Relaxed surfaces of IrCo3 (P63/mmc)

Miller indices refer to the conventional cell with roughly a = 5.1 Å, c = 4.1 Å. A slab's termination, or an adsorbate's site, needn't be the most stable one. Unless it was free, the lattice is the bulk crystal's, which may come from another functional.

A (0001) slab (18 Co and 6 Ir atoms, net moment 40.7 μB), relaxed in r2SCAN:
24
Lattice="5.1442 0 0 -2.5721 4.455 0 0 0 24.6033" pbc="T T F"
Co 1.267 0.732 7.194
Co 3.877 0.732 7.194
Ir 0 2.97 7.162
Co 2.572 2.992 7.194
Co 0 1.449 9.157
Ir 2.572 1.485 9.204
Co -1.317 3.731 9.157
Co 1.317 3.731 9.157
Co 1.254 0.724 11.299
Co 3.89 0.724 11.299
Ir 0 2.97 11.262
Co 2.572 3.007 11.299
Co 0 1.449 13.305
Ir 2.572 1.485 13.341
Co -1.318 3.731 13.305
Co 1.318 3.731 13.305
Co 1.255 0.724 15.446
Co 3.89 0.724 15.446
Ir 0 2.97 15.399
Co 2.572 3.006 15.446
Co 0 1.463 17.41
Ir 2.572 1.485 17.441
Co -1.305 3.723 17.41
Co 1.305 3.723 17.41

A (10-10) slab (18 Co and 6 Ir atoms, net moment 39.7 μB), relaxed in r2SCAN:
24
Lattice="4.1133 0 0 0 5.1442 0 0 0 26.2388" pbc="T T F"
Co 1.028 1.289 7.289
Co 1.028 3.855 7.289
Ir 3.085 0 7.869
Co 3.085 2.572 7.942
Ir 1.028 2.572 9.431
Co 1.028 0 9.46
Co 3.085 1.231 10.157
Co 3.085 3.913 10.157
Co 1.028 1.255 11.631
Co 1.028 3.889 11.631
Co 3.085 0 12.337
Ir 3.085 2.572 12.371
Ir 1.028 0 13.868
Co 1.028 2.572 13.902
Co 3.085 1.317 14.607
Co 3.085 3.827 14.607
Co 1.028 1.341 16.082
Co 1.028 3.804 16.082
Ir 3.085 0 16.807
Co 3.085 2.572 16.779
Co 1.028 0 18.297
Ir 1.028 2.572 18.37
Co 3.085 1.283 18.95
Co 3.085 3.861 18.95

A (20-21) slab (36 Co and 12 Ir atoms, net moment 80.7 μB), relaxed in r2SCAN:
48
Lattice="5.1442 0 0 2.5721 9.3555 0 0 0 24.5082" pbc="T T F"
Co 2.574 0.382 7.218
Ir 5.146 0.611 7.253
Co 3.749 5.18 7.284
Co 6.542 5.181 7.284
Co 1.342 2.748 7.518
Co 3.803 2.748 7.519
Ir 5.145 7.27 7.485
Co 2.573 7.427 7.552
Ir 5.145 4.12 9.135
Co 2.572 4.138 9.175
Co 3.819 8.772 9.158
Co 6.472 8.771 9.158
Ir 2.572 1.612 9.447
Co 3.822 6.317 9.444
Co 6.467 6.316 9.444
Co 5.144 1.573 9.55
Co 1.255 3.047 11.127
Co 3.89 3.046 11.126
Co 2.573 7.735 11.07
Ir 5.145 7.753 11.131
Co 1.257 0.564 11.412
Co 3.887 0.565 11.412
Ir 2.572 5.228 11.447
Co 5.144 5.228 11.465
Co 5.144 2.006 13.044
Ir 2.572 2.006 13.061
Co 3.887 6.67 13.096
Co 6.401 6.669 13.096
Co 1.254 4.188 13.382
Co 3.889 4.187 13.382
Ir 2.572 8.837 13.377
Co 5.144 8.855 13.438
Co 5.144 5.661 14.959
Co 1.322 0.917 15.064
Co 3.822 0.918 15.064
Ir 2.572 5.622 15.061
Co 2.572 3.096 15.333
Ir 5.144 3.114 15.373
Co 3.898 7.818 15.35
Co 6.389 7.818 15.35
Co 1.341 4.486 16.989
Co 3.803 4.486 16.99
Co 5.144 9.162 16.956
Ir 2.571 9.32 17.024
Co 1.395 2.054 17.224
Co 3.746 2.053 17.224
Ir 5.143 6.623 17.255
Co 2.57 6.852 17.29

A (30-31) slab (48 Co and 16 Ir atoms, net moment 107.8 μB), relaxed in r2SCAN:
64
Lattice="5.1442 0 0 2.5721 13.1195 0 0 0 24.8685" pbc="T T F"
Ir 5.144 0.044 7.234
Co 1.291 2.184 7.278
Co 3.854 2.184 7.278
Co 5.144 13.027 7.278
Ir 5.144 10.625 7.882
Co 3.744 8.528 8.001
Co 6.545 8.528 8.001
Co 2.572 10.734 7.955
Ir 5.144 3.947 8.52
Co 2.572 3.909 8.567
Co 1.301 6.148 8.585
Co 3.843 6.148 8.585
Co 5.144 1.443 9.305
Ir 2.572 1.455 9.28
Co 3.809 12.35 9.319
Co 6.479 12.35 9.319
Co 2.572 7.781 10.01
Ir 5.144 7.768 10
Co 3.827 9.968 9.979
Co 6.461 9.968 9.979
Co 1.241 3.156 10.659
Co 3.904 3.156 10.659
Ir 2.572 5.344 10.674
Co 5.144 5.326 10.741
Co 1.255 0.72 11.354
Co 3.889 0.72 11.354
Co 2.572 11.624 11.36
Ir 5.144 11.654 11.417
Co 3.888 7.009 12.119
Co 6.4 7.009 12.119
Ir 2.572 9.202 12.123
Co 5.144 9.204 12.152
Ir 2.572 2.404 12.745
Co 5.144 2.403 12.716
Co 1.256 4.598 12.749
Co 3.888 4.598 12.749
Co 3.889 10.886 13.514
Co 6.399 10.886 13.514
Ir 2.572 13.072 13.451
Co 5.144 13.102 13.508
Co 5.144 6.28 14.127
Ir 2.572 6.263 14.194
Co 3.904 8.45 14.21
Co 6.385 8.45 14.21
Co 1.317 1.639 14.889
Co 3.827 1.639 14.889
Co 2.572 3.825 14.858
Ir 5.144 3.838 14.869
Co 3.907 12.376 15.549
Co 6.381 12.376 15.549
Ir 2.572 10.152 15.589
Co 5.144 10.164 15.564
Co 1.301 5.459 16.284
Co 3.843 5.459 16.284
Co 2.572 7.698 16.302
Ir 5.144 7.659 16.349
Co 2.572 0.873 16.914
Co 1.4 3.079 16.868
Co 3.744 3.079 16.868
Ir 5.144 0.982 16.986
Co 3.854 9.422 17.591
Co 6.435 9.422 17.591
Ir 5.144 11.563 17.635
Co 2.572 11.699 17.59
